Relaxed structures: P-3m1 CaO2H2(0001) on Pbam PbZrO3(011)

8 cells of CaO2H2(0001) on 1 of PbZrO3(011), with [1-100] along [100]; the film is strained by +0.5% and −5.0% in the plane and +1.5% along its normal. The learned potential PET-MAD placed the film on the substrate, for up to three pairs of terminations. DFT then relaxed up to 6 Å on each side of the interface, with the rest of the substrate held and the rest of the film rigid, and the same atoms of each slab alone.

The interface (32 Ca, 64 H, 136 O, 24 Pb and 24 Zr atoms), relaxed in r2SCAN+rVV10:
280
Lattice="5.8805 0 0 0 14.369 0 0 0 53.76" pbc="T T F"
O 1.962 10.779 6.897
O 0.887 3.331 7.208
Pb 0.787 1.227 7.641
Pb 1.995 8.685 7.636
O 4.571 1.221 8.313
Zr 1.446 4.715 8.461
O 3.116 5.752 8.513
O 4.006 8.548 8.549
Zr 1.52 11.809 8.462
O 5.697 12.729 8.89
O 0.09 5.978 9.046
O 2.853 13.033 9.21
O 1.382 10.15 9.594
Zr 4.314 6.905 9.737
Pb 4.3 3.116 9.822
Zr 4.43 14.151 9.757
O 1.877 3.508 10.002
Pb 4.558 10.308 10.007
O 0.413 0.813 10.405
O 3.366 1.279 10.843
O 2.672 7.774 10.942
O 5.533 8.262 10.963
O 4.085 5.456 11.363
Zr 1.476 2.117 11.523
Zr 1.469 9.303 11.558
Pb 1.137 13.052 11.625
Pb 1.73 5.789 11.671
O 4.64 13.194 11.716
O 3.015 10.55 12.177
O 0.057 10.751 12.155
O 5.811 3.183 12.396
O 2.872 3.146 12.799
O 1.622 0.632 13.001
Pb 4.129 0.967 13.234
Zr 4.46 4.531 13.218
Pb 4.649 8.094 13.194
Zr 4.36 11.719 13.213
O 1.176 8.431 13.427
O 2.759 5.789 13.768
O 5.699 6.011 13.922
O 0.182 12.675 14.199
O 3.122 12.897 14.353
O 4.705 10.255 14.693
Pb 1.752 3.35 14.887
Zr 1.52 6.967 14.908
Pb 1.231 10.592 14.927
Zr 1.42 14.155 14.903
O 4.259 3.685 15.12
O 2.94 1.213 15.422
O 0 1.095 15.592
O 2.94 8.07 15.894
O 0 7.952 16.064
O 1.319 5.481 16.366
Zr 4.46 2.199 16.578
Pb 4.692 5.816 16.599
Zr 4.36 9.38 16.583
Pb 4.172 12.943 16.559
O 1.764 13.28 16.793
O 0.182 10.638 17.133
O 3.122 10.86 17.288
O 2.759 3.154 17.564
O 5.699 3.377 17.718
O 4.116 0.735 18.059
Pb 1.709 1.071 18.293
Zr 1.52 4.634 18.268
Pb 1.189 8.198 18.253
Zr 1.42 11.816 18.273
O 4.562 8.533 18.485
O 0 6.062 18.788
O 2.94 5.944 18.958
O 0 12.919 19.259
O 2.94 12.801 19.429
O 1.622 10.33 19.732
Pb 4.649 3.423 19.924
Zr 4.36 7.048 19.943
Zr 4.46 14.229 19.948
Pb 4.129 10.665 19.964
O 1.176 3.759 20.158
O 2.759 1.118 20.498
O 5.699 1.34 20.653
O 0.182 8.003 20.929
O 3.122 8.225 21.084
O 4.705 5.584 21.424
Zr 1.52 2.295 21.639
Zr 1.42 9.483 21.634
Pb 1.752 13.047 21.618
Pb 1.231 5.92 21.658
O 4.278 13.366 21.84
O 2.974 10.906 22.094
O 0.069 10.791 22.474
O 2.904 3.451 22.645
O 0.019 3.308 22.78
O 1.275 0.818 23.113
Pb 4.765 0.988 23.274
Zr 4.389 4.704 23.303
Pb 4.231 8.24 23.254
Zr 4.404 11.877 23.343
O 1.828 8.659 23.537
O 0.249 5.91 23.847
O 3.181 6.215 24.053
O 2.644 12.782 24.199
O 5.547 13.188 24.417
O 4.037 10.384 24.786
Pb 1.255 3.524 24.853
Pb 1.665 10.524 24.945
Zr 1.45 7.061 25.09
Zr 1.48 14.209 25.115
O 4.606 3.817 25.216
O 0.135 1.476 25.583
O 2.95 1.183 25.726
O 5.76 8.22 25.655
O 2.634 8.441 26.265
O 1.676 5.675 26.497
Zr 4.402 2.194 26.562
Zr 4.376 9.273 26.58
Pb 3.977 5.619 26.735
Pb 4.601 13.068 26.748
O 1.028 13.281 26.824
O 4.442 11.011 27.463
O 3.803 3.644 27.73
H 0.117 0.845 28.174
H 2.089 11.189 28.216
H 2.019 6.829 28.287
H 5.727 7.821 28.29
H 2.021 14.053 28.34
H 2.191 3.736 28.442
H 0.137 5.367 28.45
O 5.298 1.441 28.496
H 0.334 12.833 28.48
O 5.23 8.603 28.584
O 5.38 5.601 29.141
O 2.098 10.911 29.137
O 2.252 7.038 29.204
O 5.523 12.848 29.174
O 2.292 14.331 29.234
O 1.85 3.688 29.347
Ca 4.348 10.884 29.786
Ca 4.204 3.689 29.965
Ca 1.337 8.992 30.098
Ca 4.308 0.011 30.282
Ca 1.294 1.78 30.309
Ca 4.25 7.194 30.306
Ca 1.269 5.402 30.646
Ca 1.387 12.563 30.625
O 3.379 9.125 31.157
O 3.378 1.86 31.28
O 0.307 10.657 31.348
O 3.525 12.513 31.375
O 0.199 3.491 31.485
O 3.419 5.382 31.459
O 0.329 7.35 31.531
O 0.333 0.061 31.634
H 3.392 9.364 32.09
H 3.507 2.084 32.209
H 5.796 10.507 32.215
H 3.705 12.242 32.282
H 5.717 3.365 32.369
H 3.549 5.108 32.375
H 0.673 0.125 32.537
H 0.59 7.45 32.454
H 5.302 1.52 32.982
H 1.957 3.53 32.993
H 5.3 5.537 32.963
H 2.518 7.095 32.98
H 5.204 8.768 32.963
H 1.974 10.717 32.987
H 5.35 12.8 32.984
H 2.58 14.336 32.996
O 5.204 1.783 33.907
O 2.264 3.58 33.907
O 5.204 5.376 33.907
O 2.264 7.172 33.907
O 5.204 8.968 33.907
O 2.264 10.764 33.907
O 5.204 12.56 33.907
O 2.264 14.356 33.907
Ca 1.316 1.784 35.088
Ca 4.256 3.58 35.088
Ca 1.316 5.376 35.088
Ca 4.256 7.172 35.088
Ca 1.316 8.968 35.088
Ca 4.256 10.764 35.088
Ca 1.316 12.56 35.088
Ca 4.256 14.356 35.088
O 3.312 1.783 36.268
O 0.371 3.579 36.268
O 3.312 5.375 36.268
O 0.371 7.171 36.268
O 3.312 8.967 36.268
O 0.371 10.763 36.268
O 3.312 12.56 36.268
O 0.371 14.356 36.268
H 3.287 1.781 37.235
H 0.346 3.577 37.235
H 3.287 5.373 37.235
H 0.346 7.17 37.235
H 3.287 8.966 37.235
H 0.346 10.762 37.235
H 3.287 12.558 37.235
H 0.346 14.354 37.235
H 5.218 1.784 37.74
H 2.278 3.58 37.74
H 5.218 5.377 37.74
H 2.278 7.173 37.74
H 5.218 8.969 37.74
H 2.278 10.765 37.74
H 5.218 12.561 37.74
H 2.278 14.357 37.74
O 5.204 1.783 38.707
O 2.264 3.58 38.707
O 5.204 5.376 38.707
O 2.264 7.172 38.707
O 5.204 8.968 38.707
O 2.264 10.764 38.707
O 5.204 12.56 38.707
O 2.264 14.356 38.707
Ca 1.316 1.784 39.887
Ca 4.256 3.58 39.887
Ca 1.316 5.376 39.887
Ca 4.256 7.172 39.887
Ca 1.316 8.968 39.887
Ca 4.256 10.764 39.887
Ca 1.316 12.56 39.887
Ca 4.256 14.356 39.887
O 3.312 1.783 41.068
O 0.371 3.579 41.068
O 3.312 5.375 41.068
O 0.371 7.171 41.068
O 3.312 8.967 41.068
O 0.371 10.763 41.068
O 3.312 12.56 41.068
O 0.371 14.356 41.068
H 3.293 1.781 42.029
H 0.353 3.577 42.029
H 3.293 5.373 42.029
H 0.353 7.17 42.029
H 3.293 8.966 42.029
H 0.353 10.762 42.029
H 3.293 12.558 42.029
H 0.353 14.354 42.029
H 5.228 1.782 42.609
H 2.287 3.578 42.609
H 5.228 5.374 42.609
H 2.287 7.17 42.609
H 5.228 8.966 42.609
H 2.287 10.762 42.609
H 5.228 12.558 42.609
H 2.287 14.355 42.609
O 5.206 1.785 43.57
O 2.266 3.582 43.57
O 5.206 5.378 43.57
O 2.266 7.174 43.57
O 5.206 8.97 43.57
O 2.266 10.766 43.57
O 5.206 12.562 43.57
O 2.266 14.358 43.57
Ca 1.331 1.785 44.75
Ca 4.271 3.581 44.75
Ca 1.331 5.377 44.75
Ca 4.271 7.173 44.75
Ca 1.331 8.969 44.75
Ca 4.271 10.765 44.75
Ca 1.331 12.562 44.75
Ca 4.271 14.358 44.75
O 3.343 1.785 45.915
O 0.403 3.582 45.915
O 3.343 5.378 45.915
O 0.403 7.174 45.915
O 3.343 8.97 45.915
O 0.403 10.766 45.915
O 3.343 12.562 45.915
O 0.403 14.358 45.915
H 3.291 1.777 46.871
H 0.351 3.573 46.871
H 3.291 5.37 46.871
H 0.351 7.166 46.871
H 3.291 8.962 46.871
H 0.351 10.758 46.871
H 3.291 12.554 46.871
H 0.351 14.35 46.871

The strained slab of P-3m1 CaO2H2(0001) alone (32 Ca, 64 H and 64 O atoms), relaxed in r2SCAN+rVV10:
160
Lattice="5.8805 0 0 0 14.369 0 0 0 32" pbc="T T F"
H 5.216 1.747 6.626
H 2.321 3.537 6.624
H 5.23 5.318 6.631
H 2.307 7.131 6.627
H 5.25 8.91 6.625
H 2.284 10.722 6.629
H 5.254 12.518 6.626
H 2.294 14.287 6.625
O 5.181 1.744 7.583
O 2.252 3.538 7.58
O 5.183 5.329 7.588
O 2.247 7.131 7.583
O 5.188 8.922 7.582
O 2.241 10.723 7.586
O 5.191 12.519 7.582
O 2.245 14.307 7.582
Ca 1.315 1.74 8.735
Ca 1.316 5.332 8.744
Ca 4.255 10.72 8.739
Ca 4.254 14.312 8.747
Ca 4.254 3.536 8.761
Ca 4.255 7.128 8.75
Ca 1.315 8.924 8.752
Ca 1.314 12.517 8.76
O 3.315 1.737 9.924
O 0.381 3.535 9.92
O 3.315 5.333 9.926
O 0.378 7.127 9.923
O 3.32 8.925 9.921
O 0.374 10.72 9.926
O 3.319 12.515 9.922
O 0.377 14.316 9.922
H 3.252 1.712 10.885
H 0.386 3.519 10.883
H 3.285 5.357 10.889
H 0.352 7.102 10.885
H 3.296 8.949 10.884
H 0.326 10.701 10.887
H 3.33 12.502 10.886
H 0.344 14.355 10.884
H 5.195 1.755 11.456
H 2.318 3.543 11.456
H 5.228 5.304 11.456
H 2.289 7.146 11.456
H 5.231 8.898 11.456
H 2.27 10.731 11.455
H 5.264 12.525 11.456
H 2.283 14.275 11.456
O 5.218 1.737 12.418
O 2.278 3.533 12.418
O 5.218 5.329 12.418
O 2.278 7.125 12.418
O 5.218 8.921 12.418
O 2.278 10.718 12.418
O 5.218 12.514 12.418
O 2.278 14.31 12.418
Ca 1.33 1.737 13.599
Ca 4.27 3.533 13.599
Ca 1.33 5.329 13.599
Ca 4.27 7.125 13.599
Ca 1.33 8.922 13.599
Ca 4.27 10.718 13.599
Ca 1.33 12.514 13.599
Ca 4.27 14.31 13.599
O 3.325 1.736 14.78
O 0.385 3.533 14.78
O 3.325 5.329 14.78
O 0.385 7.125 14.78
O 3.325 8.921 14.78
O 0.385 10.717 14.78
O 3.325 12.513 14.78
O 0.385 14.309 14.78
H 3.301 1.735 15.746
H 0.36 3.531 15.746
H 3.301 5.327 15.746
H 0.36 7.123 15.746
H 3.301 8.919 15.746
H 0.36 10.716 15.746
H 3.301 12.512 15.746
H 0.36 14.308 15.746
H 5.232 1.738 16.251
H 2.292 3.534 16.251
H 5.232 5.33 16.251
H 2.292 7.126 16.251
H 5.232 8.922 16.251
H 2.292 10.719 16.251
H 5.232 12.515 16.251
H 2.292 14.311 16.251
O 5.218 1.737 17.218
O 2.278 3.533 17.218
O 5.218 5.329 17.218
O 2.278 7.125 17.218
O 5.218 8.921 17.218
O 2.278 10.718 17.218
O 5.218 12.514 17.218
O 2.278 14.31 17.218
Ca 1.33 1.737 18.399
Ca 4.27 3.533 18.399
Ca 1.33 5.329 18.399
Ca 4.27 7.125 18.399
Ca 1.33 8.922 18.399
Ca 4.27 10.718 18.399
Ca 1.33 12.514 18.399
Ca 4.27 14.31 18.399
O 3.325 1.736 19.579
O 0.385 3.533 19.579
O 3.325 5.329 19.579
O 0.385 7.125 19.579
O 3.325 8.921 19.579
O 0.385 10.717 19.579
O 3.325 12.513 19.579
O 0.385 14.309 19.579
H 3.308 1.735 20.541
H 0.367 3.531 20.541
H 3.308 5.327 20.541
H 0.367 7.123 20.541
H 3.308 8.919 20.541
H 0.367 10.715 20.541
H 3.308 12.512 20.541
H 0.367 14.308 20.541
H 5.242 1.735 21.12
H 2.301 3.531 21.12
H 5.242 5.328 21.12
H 2.301 7.124 21.12
H 5.242 8.92 21.12
H 2.301 10.716 21.12
H 5.242 12.512 21.12
H 2.301 14.308 21.12
O 5.22 1.739 22.081
O 2.28 3.535 22.081
O 5.22 5.331 22.081
O 2.28 7.127 22.081
O 5.22 8.923 22.081
O 2.28 10.72 22.081
O 5.22 12.516 22.081
O 2.28 14.312 22.081
Ca 1.345 1.738 23.261
Ca 4.285 3.535 23.261
Ca 1.345 5.331 23.261
Ca 4.285 7.127 23.261
Ca 1.345 8.923 23.261
Ca 4.285 10.719 23.261
Ca 1.345 12.515 23.261
Ca 4.285 14.311 23.261
O 3.357 1.739 24.427
O 0.417 3.535 24.427
O 3.357 5.331 24.427
O 0.417 7.127 24.427
O 3.357 8.924 24.427
O 0.417 10.72 24.427
O 3.357 12.516 24.427
O 0.417 14.312 24.427
H 3.305 1.731 25.382
H 0.365 3.527 25.382
H 3.305 5.323 25.382
H 0.365 7.119 25.382
H 3.305 8.915 25.382
H 0.365 10.711 25.382
H 3.305 12.508 25.382
H 0.365 14.304 25.382
